Relaxed surfaces of LiAlCd2Mg2Te6 (C222)

Miller indices refer to the conventional cell with roughly a = 6.3 Å, b = 18.5 Å, c = 6.3 Å. A slab's termination, or an adsorbate's site, needn't be the most stable one. Unless it was free, the lattice is the bulk crystal's, which may come from another functional.

A (101) slab (5 Al, 10 Cd, 5 Li, 10 Mg and 30 Te atoms), relaxed in r2SCAN+rVV10:
60
Lattice="8.9539 0 0 0 18.5965 0 0 0 23.4588" pbc="T T F"
Te 0.033 17.193 6.684
Te 4.437 4.798 6.821
Te 4.563 10.754 6.87
Te 8.849 10.767 6.912
Te 0.033 4.702 6.977
Te 4.518 17.27 7.162
Li 2.231 9.424 7.387
Mg 2.294 3.359 7.628
Mg 2.177 15.907 7.59
Cd 6.649 3.434 7.696
Al 6.705 9.67 7.67
Cd 6.885 15.848 7.698
Li 0.018 18.358 9.179
Mg 0.015 6.134 9.333
Cd 4.424 6.078 9.32
Mg 0.027 12.134 9.317
Cd 4.443 12.123 9.32
Te 2.275 1.32 9.447
Te 6.711 7.771 9.405
Te 2.202 13.836 9.364
Te 6.711 1.308 9.472
Te 2.211 7.8 9.528
Te 6.749 13.776 9.519
Al 4.488 18.503 9.458
Mg 6.715 2.905 11.729
Cd 2.238 2.982 11.729
Te 8.89 4.611 11.692
Al 2.238 9.202 11.729
Li 6.715 9.189 11.729
Te 0.064 10.662 11.706
Cd 2.238 15.381 11.729
Mg 6.715 15.429 11.729
Te 4.49 17.105 11.701
Te 4.539 4.611 11.767
Te 4.411 10.662 11.753
Te 8.939 17.105 11.758
Te 2.264 7.8 13.931
Te 6.68 13.776 13.94
Te 2.2 1.32 14.012
Te 6.718 1.308 13.987
Al 8.941 18.503 14.001
Cd 0.051 6.078 14.138
Mg 4.46 6.134 14.125
Te 6.719 7.771 14.054
Cd 0.033 12.123 14.139
Mg 4.448 12.134 14.142
Te 2.273 13.836 14.095
Li 4.458 18.358 14.279
Mg 2.181 3.359 15.831
Cd 6.78 3.434 15.763
Al 6.724 9.67 15.789
Cd 6.544 15.848 15.76
Mg 2.298 15.907 15.868
Li 2.244 9.424 16.072
Te 8.911 17.27 16.297
Te 4.442 4.702 16.482
Te 4.581 10.767 16.547
Te 0.038 4.798 16.637
Te 8.866 10.754 16.589
Te 4.443 17.193 16.775

A (031) slab (5 Al, 10 Cd, 5 Li, 10 Mg and 30 Te atoms), relaxed in r2SCAN+rVV10:
60
Lattice="6.3326 0 0 0 26.5795 0 0 0 23.4889" pbc="T T F"
Te 1.6 10.868 6.701
Te 1.676 6.231 6.824
Te 1.532 1.812 6.995
Te 1.834 15.274 7.078
Te 1.669 19.796 7.075
Te 1.556 24.261 7.141
Li 0.22 13.087 7.271
Cd 0.389 8.602 7.523
Mg 0.292 4.128 7.756
Cd 0.359 17.458 7.795
Mg 0.267 21.936 7.848
Al 0.352 26.378 7.921
Mg 2.941 10.937 9.046
Te 4.62 13.15 9.201
Cd 2.951 6.395 9.303
Al 3.076 15.257 9.334
Li 2.952 2.013 9.401
Te 4.588 8.677 9.351
Mg 2.973 19.647 9.511
Te 4.681 26.45 9.506
Te 4.656 4.123 9.628
Te 4.593 17.408 9.589
Cd 3.024 24.136 9.61
Te 4.638 21.866 9.686
Te 1.523 10.773 11.515
Cd 6.253 13.101 11.454
Te 1.588 15.365 11.536
Mg 6.152 8.596 11.596
Te 1.44 2.145 11.742
Al 6.196 4.244 11.744
Te 1.44 6.343 11.747
Li 6.249 17.534 11.744
Mg 6.152 26.472 11.893
Te 1.588 19.703 11.953
Cd 6.253 21.967 12.035
Te 1.523 24.295 11.974
Te 4.638 13.202 13.803
Te 4.656 4.365 13.861
Cd 3.024 10.932 13.879
Te 4.593 17.66 13.899
Te 4.681 8.617 13.983
Mg 2.973 15.421 13.978
Li 2.952 6.475 14.088
Te 4.588 26.391 14.138
Cd 2.951 2.093 14.186
Al 3.076 19.811 14.155
Te 4.62 21.918 14.288
Mg 2.941 24.131 14.442
Al 0.352 8.69 15.568
Mg 0.267 13.132 15.641
Mg 0.292 4.361 15.733
Cd 0.359 17.609 15.694
Cd 0.389 26.466 15.966
Li 0.22 21.981 16.218
Te 1.556 10.807 16.348
Te 1.669 15.272 16.414
Te 1.834 19.794 16.411
Te 1.532 6.677 16.494
Te 1.676 2.257 16.665
Te 1.6 24.2 16.788

A (021) slab (4 Al, 8 Cd, 4 Li, 8 Mg and 24 Te atoms), relaxed in r2SCAN+rVV10 with the first 18 atoms held:
48
Lattice="11.6856 0 0 3.4317 12.1914 0 0 0 24.8453" pbc="T T F"
Mg 6.668 1.412 10.739
Mg 8.384 7.508 10.739
Te 10.083 5.385 11.041
Te 11.798 11.481 11.041
Cd 10.958 0.205 11.533
Cd 12.674 6.3 11.533
Te 2.716 4.126 11.88
Te 4.432 10.222 11.88
Li 5.145 5.13 12.423
Li 6.861 11.226 12.423
Te 6.693 3.006 12.966
Te 8.409 9.102 12.966
Cd 9.302 3.96 13.312
Cd 11.017 10.056 13.312
Te 11.035 1.828 13.804
Te 12.751 7.924 13.804
Mg 1.906 2.753 14.107
Mg 3.622 8.849 14.107
Te 2.998 3.617 7.468
Te 4.915 9.996 7.501
Li 1.998 0.582 7.552
Te 7.421 2.537 8.284
Te 9.303 8.57 8.318
Cd 5.415 4.434 8.519
Cd 7.377 10.457 8.632
Te 13.617 7.56 9.148
Te 11.759 1.59 9.234
Mg 9.757 3.438 9.201
Mg 11.661 9.412 9.292
Al 2.439 2.633 9.749
Al 4.211 8.74 9.673
Te 5.785 6.647 10.199
Te 4.05 0.548 10.269
Te 5.382 6.738 14.576
Te 3.693 0.668 14.651
Al 7.833 7.698 15.094
Al 6.138 1.614 15.177
Te 9.294 5.568 15.606
Mg 11.942 6.137 15.643
Mg 13.575 12.144 15.565
Te 10.919 11.618 15.7
Cd 4.335 4.72 16.224
Cd 6.224 10.791 16.316
Te 3.523 10.237 16.525
Te 1.71 4.101 16.567
Te 6.204 3.057 17.349
Li 7.163 5.732 17.322
Te 7.861 8.829 17.374

A (001) slab (4 Al, 8 Cd, 4 Li, 8 Mg and 24 Te atoms), relaxed in r2SCAN+rVV10:
48
Lattice="6.3326 0 0 0 18.5965 0 0 0 27.0403" pbc="T T F"
Li 0 0 7.698
Te 4.668 4.538 8.41
Te 1.665 14.058 8.41
Te 1.898 1.592 8.58
Te 4.435 17.005 8.58
Te 1.559 7.986 8.671
Te 4.774 10.61 8.671
Mg 6.302 6.107 9.818
Mg 0.031 12.489 9.818
Cd 6.189 2.791 10.014
Cd 0.144 15.805 10.014
Cd 3.141 6.12 10.113
Cd 3.191 12.476 10.113
Al 3.166 0 10.185
Al 0 9.298 10.284
Te 4.722 1.321 11.883
Te 1.422 4.627 11.902
Te 4.851 7.736 11.854
Te 1.482 10.86 11.854
Te 4.91 13.97 11.902
Te 1.61 17.276 11.883
Mg 3.205 3.044 13.341
Mg 3.128 15.553 13.341
Li 3.166 9.298 13.432
Li 0 0 13.609
Mg 0.039 6.254 13.699
Mg 6.294 12.342 13.699
Te 4.588 4.672 15.138
Te 1.744 13.925 15.138
Te 1.684 1.562 15.186
Te 1.556 7.978 15.158
Te 4.777 10.619 15.158
Te 4.648 17.035 15.186
Al 3.166 0 16.756
Cd 6.308 3.178 16.927
Al 0 9.298 16.856
Cd 0.025 15.419 16.927
Cd 3.023 6.507 17.027
Cd 3.31 12.09 17.027
Mg 3.136 3.191 17.222
Mg 3.197 15.405 17.222
Te 4.725 1.312 18.369
Te 1.608 17.285 18.369
Te 5.064 7.707 18.461
Te 1.268 10.89 18.461
Te 1.501 4.76 18.63
Te 4.831 13.837 18.63
Li 3.166 9.298 19.343

A (021) slab (4 Al, 8 Cd, 4 Li, 8 Mg and 24 Te atoms), relaxed in r2SCAN+rVV10:
48
Lattice="6.3326 0 0 0 22.497 0 0 0 24.8453" pbc="T T F"
Li 5.957 0.824 7.391
Te 1.86 2.181 7.426
Te 4.949 13.142 7.473
Te 1.706 6.673 8.197
Te 4.783 17.74 8.177
Cd 0.413 4.307 8.529
Cd 3.568 15.216 8.484
Te 1.664 11.031 9.011
Te 4.495 22.133 9.233
Mg 0.319 8.712 9.347
Mg 3.337 19.631 9.344
Al 6.283 12.917 9.622
Al 3.003 1.766 9.722
Te 4.596 3.807 10.211
Te 1.448 15.036 10.268
Mg 6.136 17.214 10.521
Mg 3.046 6.133 10.564
Te 1.339 19.463 11.145
Te 4.692 8.257 11.151
Cd 3.083 10.612 11.36
Cd 6.206 21.865 11.477
Te 1.537 1.551 11.891
Te 4.858 12.716 11.886
Li 6.208 3.696 12.435
Li 3.042 14.677 12.41
Te 1.691 5.657 12.959
Te 4.703 16.822 12.955
Cd 3.039 19.005 13.368
Cd 6.249 7.761 13.485
Te 1.526 10.116 13.694
Te 4.505 21.408 13.701
Mg 2.97 1.159 14.324
Mg 6.213 12.241 14.281
Te 4.614 3.337 14.577
Te 1.43 14.566 14.634
Al 6.169 16.607 15.123
Al 3.116 5.456 15.223
Mg 3.485 9.661 15.498
Mg 0.171 21.239 15.501
Te 1.329 18.737 15.612
Te 4.83 7.342 15.834
Cd 3.579 14.066 16.316
Cd 0.401 3.157 16.361
Te 4.872 11.7 16.648
Te 1.617 0.633 16.668
Te 1.782 5.231 17.372
Te 5.026 16.192 17.419
Li 2.791 17.55 17.454

A (110) slab (4 Al, 8 Cd, 4 Li, 8 Mg and 24 Te atoms), relaxed in r2SCAN+rVV10:
48
Lattice="9.8226 0 0 0 12.6603 0 0 0 26.3691" pbc="T T F"
Te 6.822 1.279 6.545
Li 1.883 12.655 7.449
Te 0.359 4.692 7.925
Te 0.057 10.776 7.895
Cd 5.589 2.741 8.364
Mg 8.105 0.133 8.597
Te 2.689 7.809 8.834
Te 2.988 1.735 9.163
Mg 8.417 5.923 9.466
Cd 4.396 9.685 9.631
Al 0.987 3.277 9.941
Al 0.925 9.506 9.947
Te 5.966 4.867 10.142
Te 6.159 11.54 10.341
Te 8.999 1.597 10.91
Mg 3.722 6.316 10.966
Te 8.976 7.998 11.175
Mg 3.87 0.198 11.271
Te 1.915 10.989 11.941
Te 1.722 4.758 12.015
Cd 7.024 3.148 12.18
Cd 6.973 9.64 12.271
Li 0.037 0.098 13.032
Te 4.852 7.925 12.977
Li 9.786 6.428 13.337
Te 4.97 1.595 13.393
Cd 2.85 3.31 14.098
Cd 2.798 9.478 14.189
Te 7.907 4.659 14.428
Te 8.101 11.088 14.354
Mg 5.952 6.528 15.098
Te 0.846 1.667 15.194
Mg 6.101 12.646 15.403
Te 0.823 7.927 15.459
Te 3.663 5.21 16.028
Te 3.857 11.198 16.227
Al 8.898 3.176 16.422
Al 8.836 9.607 16.428
Cd 5.426 3.355 16.738
Mg 1.405 12.253 16.903
Te 6.834 8.065 17.206
Te 7.134 1.479 17.535
Mg 1.718 6.463 17.772
Cd 4.234 9.071 18.005
Te 9.464 11.022 18.444
Te 9.766 4.446 18.474
Li 7.939 6.325 18.92
Te 3.001 7.609 19.824

A (010) slab (2 Al, 4 Cd, 2 Li, 4 Mg and 12 Te atoms), relaxed in r2SCAN+rVV10:
24
Lattice="6.3302 0 0 0 6.3326 0 0 0 32.9765" pbc="T T F"
Te 1.047 1.168 6.678
Mg 0.316 2.892 8.547
Cd 2.777 0.561 8.606
Te 1.706 4.683 10.135
Te 4.729 1.709 10.209
Li 0.006 6.274 11.597
Al 3.189 3.213 11.717
Te 1.603 1.635 13.107
Te 4.727 4.742 13.18
Mg 0.01 3.164 14.788
Cd 3.143 0.044 14.857
Te 4.828 1.597 16.494
Te 1.502 4.763 16.483
Cd 3.188 3.21 18.119
Mg 6.32 6.33 18.188
Te 1.603 1.576 19.796
Te 4.727 4.801 19.87
Al 3.141 0.047 21.259
Li 6.324 3.108 21.38
Te 4.624 1.516 22.842
Te 1.601 4.876 22.768
Cd 3.553 3.727 24.37
Mg 6.014 6.059 24.43
Te 5.283 4.334 26.299

A (101) slab (8 Al, 16 Cd, 8 Li, 16 Mg and 48 Te atoms), relaxed in r2SCAN+rVV10 with the first 28 atoms held:
96
Lattice="8.9539 0 0 0 18.5965 0 0 0 30.1742" pbc="T T F"
Te 4.539 4.649 11.792
Te 8.944 17.194 11.779
Te 2.246 7.896 13.918
Te 6.651 13.947 13.905
Li 4.475 0 13.968
Al 8.952 0 13.968
Te 2.187 1.402 13.977
Te 6.764 1.402 13.959
Cd 8.952 6.229 13.968
Mg 4.475 6.306 13.968
Te 6.705 7.896 14.018
Mg 4.475 12.291 13.968
Cd 8.952 12.367 13.968
Te 2.299 13.947 14.03
Te 4.412 4.649 16.144
Mg 2.236 2.993 16.206
Cd 6.713 3.069 16.206
Li 2.236 9.298 16.206
Al 6.713 9.298 16.206
Te 4.524 10.701 16.197
Te 8.901 10.701 16.215
Cd 6.713 15.527 16.206
Mg 2.236 15.604 16.206
Te 0.007 17.194 16.156
Te 0.06 4.649 16.269
Te 4.465 17.194 16.256
Te 6.721 7.896 18.395
Te 2.173 13.947 18.382
Te 0.024 17.319 6.675
Te 4.443 4.913 6.819
Te 4.575 10.842 6.813
Te 0.036 4.804 6.867
Te 8.851 10.82 6.865
Te 4.525 17.394 7.064
Li 2.251 9.51 7.373
Mg 2.187 16.038 7.544
Mg 2.286 3.468 7.575
Al 6.7 9.741 7.639
Cd 6.669 3.544 7.653
Cd 6.872 15.961 7.669
Mg 0.026 6.248 9.215
Mg 0.03 12.241 9.235
Cd 4.439 12.237 9.244
Li 0.017 18.446 9.185
Te 2.201 13.952 9.303
Al 4.487 0.041 9.351
Te 2.265 1.436 9.404
Te 6.718 1.424 9.439
Cd 4.439 6.125 9.351
Te 6.713 7.855 9.39
Te 2.237 7.877 9.512
Te 6.751 13.884 9.49
Te 8.894 4.722 11.567
Te 0.07 10.777 11.626
Te 4.482 17.214 11.57
Mg 6.75 3.002 11.718
Cd 2.206 3.071 11.717
Al 2.228 9.301 11.702
Li 6.732 9.311 11.703
Te 4.413 10.744 11.66
Cd 2.242 15.491 11.681
Mg 6.708 15.571 11.686
Al 4.483 0.002 18.472
Li 8.933 0.013 18.472
Te 2.298 1.446 18.514
Te 6.641 1.479 18.548
Cd 4.469 6.193 18.494
Mg 0.003 6.273 18.489
Mg 8.915 12.301 18.456
Cd 4.505 12.369 18.457
Te 2.229 7.916 18.604
Te 6.771 14.021 18.607
Te 8.914 4.586 20.685
Te 8.948 10.722 20.736
Te 4.474 17.175 20.662
Al 2.224 9.339 20.823
Te 4.446 10.734 20.77
Cd 2.272 15.423 20.823
Te 8.952 17.153 20.784
Cd 2.272 2.939 20.93
Mg 6.681 2.942 20.939
Te 4.51 4.654 20.872
Li 6.694 9.147 20.989
Mg 6.685 15.547 20.959
Al 0.011 0.443 22.535
Cd 8.793 6.663 22.505
Cd 0.042 12.842 22.522
Mg 4.524 6.74 22.63
Mg 4.425 12.767 22.599
Li 4.46 0.212 22.801
Te 2.186 8.095 23.111
Te 6.814 1.522 23.309
Te 6.675 14.103 23.307
Te 2.137 1.544 23.361
Te 2.268 14.211 23.355
Te 6.687 8.02 23.499

A (031) slab (8 Al, 16 Cd, 8 Li, 16 Mg and 48 Te atoms), relaxed in r2SCAN+rVV10 with the first 32 atoms held:
96
Lattice="6.3326 0 0 0 26.5795 0 0 0 30.1324" pbc="T T F"
Te 1.541 6.335 11.83
Mg 0 8.599 11.821
Te 1.583 24.242 11.806
Te 1.625 19.666 11.87
Te 4.791 4.373 13.833
Cd 3.166 2.097 13.937
Mg 3.166 15.44 13.883
Te 4.708 17.704 13.874
Te 4.749 26.377 13.897
Li 3.166 6.506 13.959
Cd 3.166 10.914 13.981
Te 4.749 13.214 14.021
Al 3.166 19.795 13.959
Te 4.708 21.887 14.044
Mg 3.166 24.151 14.035
Te 4.791 8.638 14.084
Te 1.625 19.924 16.048
Mg 0 4.412 16.097
Te 1.541 6.676 16.088
Te 1.583 15.349 16.112
Te 1.583 2.185 16.235
Al 0 8.767 16.173
Mg 0 13.122 16.25
Cd 0 17.648 16.152
Li 0 22.057 16.173
Cd 0 26.465 16.195
Te 1.541 10.858 16.258
Te 1.625 24.189 16.299
Te 4.749 4.32 18.326
Te 4.791 8.896 18.262
Mg 3.166 19.963 18.312
Te 4.708 22.227 18.303
Te 1.764 10.825 6.79
Te 1.591 1.84 6.868
Te 1.82 6.275 6.894
Te 1.745 19.704 6.984
Te 1.633 24.247 6.999
Te 1.968 15.196 7.076
Li 0.351 13.015 7.385
Mg 0.411 4.17 7.749
Cd 0.491 8.617 7.676
Mg 0.37 21.884 7.673
Cd 0.454 17.355 7.767
Al 0.44 26.382 7.763
Li 3.086 2.039 9.229
Mg 3.081 10.916 9.154
Te 4.773 13.12 9.339
Al 3.188 15.19 9.349
Cd 3.057 6.44 9.392
Mg 3.034 19.569 9.424
Cd 3.126 24.119 9.446
Te 4.772 26.438 9.362
Te 4.745 8.671 9.547
Te 4.692 21.822 9.47
Te 4.772 4.138 9.62
Te 4.692 17.372 9.569
Te 1.688 15.338 11.527
Te 1.587 2.158 11.575
Te 1.664 10.786 11.604
Al 6.326 4.249 11.722
Cd 0.004 13.059 11.678
Li 0.007 17.461 11.724
Mg 0.005 26.498 11.68
Cd 6.315 21.914 11.775
Cd 3.149 6.648 18.358
Li 3.174 11.102 18.408
Al 3.159 24.313 18.41
Mg 3.171 2.065 18.453
Cd 3.17 15.503 18.455
Te 4.83 17.776 18.528
Te 4.854 13.224 18.605
Te 4.753 26.404 18.557
Te 1.606 24.425 20.513
Te 1.525 11.191 20.564
Te 1.578 19.891 20.586
Cd 6.292 4.443 20.687
Te 1.525 6.741 20.662
Mg 6.2 8.993 20.709
Cd 6.223 22.122 20.74
Te 1.606 2.125 20.77
Al 0.022 13.372 20.783
Te 1.607 15.443 20.793
Li 6.253 26.523 20.903
Mg 6.247 17.646 20.978
Al 3.607 2.181 22.369
Cd 3.62 11.207 22.365
Mg 3.577 24.392 22.383
Mg 3.536 6.679 22.459
Cd 3.658 19.945 22.456
Li 3.517 15.547 22.748
Te 4.799 4.316 23.134
Te 4.911 8.858 23.148
Te 5.135 13.366 23.057
Te 4.986 22.287 23.238
Te 4.758 0.142 23.265
Te 4.93 17.737 23.342
